Relaxed surfaces of AlAs (Pbam)

Miller indices refer to the conventional cell with roughly a = 13.8 Å, b = 6.7 Å, c = 4.0 Å. A slab's termination, or an adsorbate's site, needn't be the most stable one. Unless it was free, the lattice is the bulk crystal's, which may come from another functional.

A (100) slab (8 Al and 8 As atoms), relaxed in r2SCAN+rVV10:
16
Lattice="4.0155 0 0 0 6.6402 0 0 0 25.4223" pbc="T T F"
As 0 1.836 6.732
Al 0 4.063 7.483
Al 2.008 1.213 8.001
As 2.008 5.31 8.071
As 2.008 1.974 10.368
Al 2.008 4.434 10.418
Al 0 1.122 11.461
As 0 5.283 11.504
As 0 1.357 13.919
Al 0 5.519 13.961
Al 2.008 2.206 15.004
As 2.008 4.666 15.055
As 2.008 1.33 17.351
Al 2.008 5.427 17.422
Al 0 2.578 17.939
As 0 4.804 18.69

A (100) slab (8 Al and 8 As atoms), relaxed in r2SCAN+rVV10:
16
Lattice="4.0155 0 0 0 6.6402 0 0 0 25.55" pbc="T T F"
As 2.008 1.873 6.775
Al 2.008 4.05 7.64
Al 0 1.212 8.003
As 0 5.312 8.087
As 0 1.457 10.489
Al 0 5.64 10.56
Al 2.008 2.264 11.61
As 2.008 4.734 11.631
As 2.008 1.414 13.919
Al 2.008 5.584 13.94
Al 0 2.32 14.99
As 0 4.777 15.061
As 0 1.992 17.463
Al 0 4.532 17.547
Al 2.008 0.73 17.91
As 2.008 5.194 18.775

A (601) slab (48 Al and 48 As atoms), relaxed in r2SCAN+rVV10:
96
Lattice="6.6402 0 0 0 27.8115 0 0 0 24.1115" pbc="T T F"
As 1.991 7.398 6.833
As 5.225 9.988 6.841
As 1.329 21.303 6.833
As 4.735 23.894 6.841
As 1.927 0.482 6.85
As 5.239 2.999 6.859
As 1.393 14.387 6.85
As 4.721 16.905 6.859
Al 0.85 9.412 7.391
Al 2.47 23.318 7.391
Al 4.181 0.962 7.539
Al 0.857 2.517 7.523
Al 5.779 14.868 7.539
Al 2.463 16.423 7.523
Al 4.183 7.982 7.605
Al 5.777 21.888 7.605
Al 1.134 6.378 8.886
Al 2.169 13.384 8.94
Al 2.186 20.284 8.886
Al 1.151 27.29 8.94
Al 4.464 4.022 8.952
As 1.984 4.068 9.026
As 5.283 6.339 9.001
Al 5.548 11.04 9.049
Al 5.497 17.927 8.952
As 1.336 17.974 9.026
As 4.677 20.245 9.001
Al 4.412 24.945 9.049
As 1.402 11.048 9.108
As 4.656 13.337 9.061
As 1.918 24.954 9.108
As 5.305 27.243 9.061
As 1.98 0.562 11.011
Al 1.124 2.864 11.005
As 5.277 2.887 10.983
As 4.685 9.856 11.034
As 1.34 14.468 11.011
Al 2.197 16.77 11.005
As 4.684 16.792 10.983
As 5.275 23.761 11.034
Al 4.447 0.585 11.081
As 1.391 7.559 11.063
Al 5.561 7.559 11.146
Al 2.224 9.862 11.083
Al 5.514 14.49 11.081
As 1.929 21.465 11.063
Al 4.399 21.465 11.146
Al 1.096 23.768 11.083
Al 2.194 6.373 13.031
Al 5.544 11.001 13.028
Al 2.241 13.304 12.965
As 4.711 13.304 13.049
Al 1.127 20.278 13.031
Al 4.416 24.906 13.028
Al 1.079 27.209 12.965
As 5.249 27.209 13.049
As 1.363 4.07 13.129
Al 5.517 4.093 13.106
As 4.661 6.395 13.1
As 1.365 11.007 13.077
As 1.957 17.976 13.129
Al 4.444 17.999 13.106
As 5.3 20.301 13.1
As 1.955 24.913 13.077
As 4.722 9.815 15.004
As 5.238 23.72 15.004
As 1.357 0.618 15.11
As 4.656 2.889 15.085
As 1.336 7.525 15.051
Al 2.228 9.823 15.062
As 1.963 14.524 15.11
As 5.304 16.794 15.085
As 1.985 21.431 15.051
Al 1.092 23.729 15.062
Al 5.506 0.579 15.226
Al 2.176 2.935 15.16
Al 5.489 7.479 15.171
Al 4.454 14.485 15.226
Al 1.144 16.841 15.16
Al 4.471 21.385 15.171
Al 0.863 12.881 16.507
Al 2.457 26.786 16.507
Al 5.783 4.44 16.589
Al 2.459 5.995 16.572
Al 4.177 18.345 16.589
Al 0.861 19.901 16.572
Al 4.17 11.451 16.721
Al 5.791 25.357 16.721
As 1.401 3.958 17.252
As 4.713 6.475 17.261
As 1.905 10.875 17.27
As 5.311 13.465 17.279
As 1.919 17.864 17.252
As 5.247 20.381 17.261
As 1.415 24.78 17.27
As 4.649 27.371 17.279

A (001) slab (24 Al and 24 As atoms), relaxed in r2SCAN+rVV10 with the first 16 atoms held:
48
Lattice="6.6402 0 0 0 13.8929 0 0 0 23.9587" pbc="T T F"
As 1.379 1.195 10.975
Al 5.544 1.251 10.975
Al 2.224 5.695 10.975
As 4.699 5.751 10.975
As 1.941 8.142 10.975
Al 4.416 8.198 10.975
Al 1.096 12.642 10.975
As 5.261 12.698 10.975
Al 2.21 2.303 12.983
As 4.668 2.342 12.983
As 1.348 4.605 12.983
Al 5.53 4.644 12.983
Al 1.111 9.249 12.983
As 5.292 9.288 12.983
As 1.972 11.551 12.983
Al 4.431 11.59 12.983
As 1.416 1.261 6.774
As 4.736 5.686 6.774
As 1.904 8.207 6.774
As 5.225 12.632 6.774
Al 5.733 1.015 7.374
Al 2.412 5.931 7.374
Al 4.228 7.962 7.374
Al 0.908 12.878 7.374
Al 2.15 2.219 8.884
Al 5.47 4.727 8.884
Al 1.17 9.166 8.884
Al 4.491 11.673 8.884
As 4.616 2.399 8.99
As 1.295 4.547 8.99
As 5.345 9.346 8.99
As 2.025 11.494 8.99
As 1.323 1.204 14.999
As 4.643 5.743 14.999
As 1.998 8.15 14.999
As 5.318 12.689 14.999
Al 5.46 1.274 15.061
Al 2.14 5.673 15.061
Al 4.5 8.22 15.061
Al 1.18 12.619 15.061
Al 2.448 2.699 16.544
Al 5.768 4.247 16.544
Al 0.873 9.646 16.544
Al 4.193 11.194 16.544
As 4.701 2.202 17.196
As 1.38 4.745 17.196
As 5.26 9.148 17.196
As 1.94 11.691 17.196

A (010) slab (16 Al and 16 As atoms), relaxed in r2SCAN+rVV10:
32
Lattice="4.0155 0 0 0 13.8929 0 0 0 25.0084" pbc="T T F"
As 2.008 9.203 7.109
As 0 12.578 7.188
As 2.008 2.191 7.744
As 0 5.838 7.7
Al 2.008 11.458 8.023
Al 0 0.828 8.072
Al 2.008 4.579 8.065
Al 0 8.421 8.176
Al 2.008 2.258 10.248
Al 0 5.793 10.221
As 2.008 11.52 10.587
As 0 8.154 10.702
As 2.008 4.597 11.019
As 0 1.129 11.05
Al 0 12.569 11.431
Al 2.008 9.252 11.475
Al 2.008 4.641 13.534
Al 0 1.324 13.577
As 2.008 9.296 13.989
As 0 12.764 13.958
As 0 5.739 14.306
As 2.008 2.373 14.422
Al 0 8.1 14.787
Al 2.008 11.635 14.761
Al 0 5.472 16.832
Al 2.008 9.314 16.944
Al 0 13.065 16.936
Al 2.008 2.435 16.986
As 0 8.055 17.309
As 2.008 11.702 17.264
As 0 1.315 17.82
As 2.008 4.69 17.899
